Relaxed structures: amorphous Si71Y29 oxide

A learned potential made each cell by melting and quenching, and DFT then relaxed it at 0 K.

A cell of the glass, with its volume free (O65Si25Y10), relaxed in r2SCAN+rVV10:
100
Lattice="11.0526 0 0 0 11.0526 0 0 0 11.0526" pbc="T T T"
Si 5.48 6.768 0.067
O 4.076 10.608 0.064
O 8.53 2.632 0.221
Si 8.95 4.211 0.171
O 10.643 4.175 0.179
O 2.413 2.007 0.572
O 10.153 0.706 1.018
Si 2.69 6.072 0.952
O 9.396 8.75 1.127
O 1.145 10.057 1.097
O 6.439 10.078 1.273
O 8.343 5.053 1.369
Si 8.972 1.738 1.515
O 6.074 6.391 1.499
O 2.488 4.739 1.754
Y 0.198 7.995 1.771
Y 3.188 0.117 1.863
Y 1.078 3.186 1.934
O 2.749 7.389 1.873
Si 0.236 11.019 2.012
O 7.761 1.067 2.276
O 9.838 2.793 2.434
Si 7.078 5.392 2.366
Si 6.489 0.034 2.538
O 5.167 0.99 2.583
O 1.196 1.113 2.618
O 6.385 4.076 2.884
O 4.102 9.378 2.936
O 10.423 6.516 3.108
O 10.686 10.125 3.247
Si 3.087 8.195 3.279
O 7.732 6.467 3.435
O 1.556 8.725 3.584
O 6.811 10.393 3.971
Si 9.891 3.064 4.105
Si 9.234 6.061 4.072
Y 5.458 2.562 4.202
O 0.483 3.42 4.194
O 9.085 4.442 4.26
O 3.683 7.23 4.401
Y 5.923 8.127 4.618
Si 0.623 9.772 4.621
O 9.356 1.73 4.73
O 1.593 10.943 5.103
O 4.438 4.106 5.153
O 4.339 0.81 5.483
Y 8.283 0.076 5.594
O 6.051 6.246 5.634
O 9.328 6.657 5.563
O 10.213 10.038 5.636
O 6.856 2.177 5.842
Si 1.005 3.861 5.766
O 1.384 5.391 5.813
O 0.881 8.544 5.905
O 7.654 8.643 5.964
O 4.57 9.154 6.04
Si 5.09 5.122 6.186
O 2.009 2.811 6.416
Y 2.499 7.083 6.352
Si 4.917 10.663 6.363
O 10.584 3.582 6.464
Si 8.562 7.532 6.679
Y 2.289 0.798 6.898
Si 10.873 9.252 6.94
O 6.476 10.815 7.014
O 3.986 5.741 7.249
Si 6.854 2.883 7.281
O 5.807 4.139 7.413
O 9.529 1.175 7.526
Si 9.712 2.777 7.531
O 8.294 3.521 7.603
O 9.771 8.255 7.56
O 7.854 6.541 7.782
O 4.33 0.077 7.93
O 0.57 10.27 7.916
Si 5.884 0.363 8.467
O 6.465 1.865 8.505
O 1.876 7.434 8.494
O 10.511 2.976 8.992
O 0.06 5.623 9.021
O 1.704 1.268 9.143
Y 4.256 4.663 9.065
Si 7.76 6.274 9.345
Y 10.634 0.461 9.385
O 4.041 2.623 9.506
Si 0.822 6.985 9.57
Si 0.275 4.194 9.698
O 6.286 10.548 9.735
O 1.856 3.842 9.83
O 8.531 4.931 9.847
O 6.176 5.971 9.837
O 9.189 10.069 9.823
Si 2.579 2.267 10.045
O 8.17 7.57 10.185
O 10.794 8.008 10.201
Si 9.307 8.684 10.589
O 5.339 8.301 10.786
O 4.004 6.008 10.987
O 1.429 6.468 11.048
Si 5.489 9.912 11.012
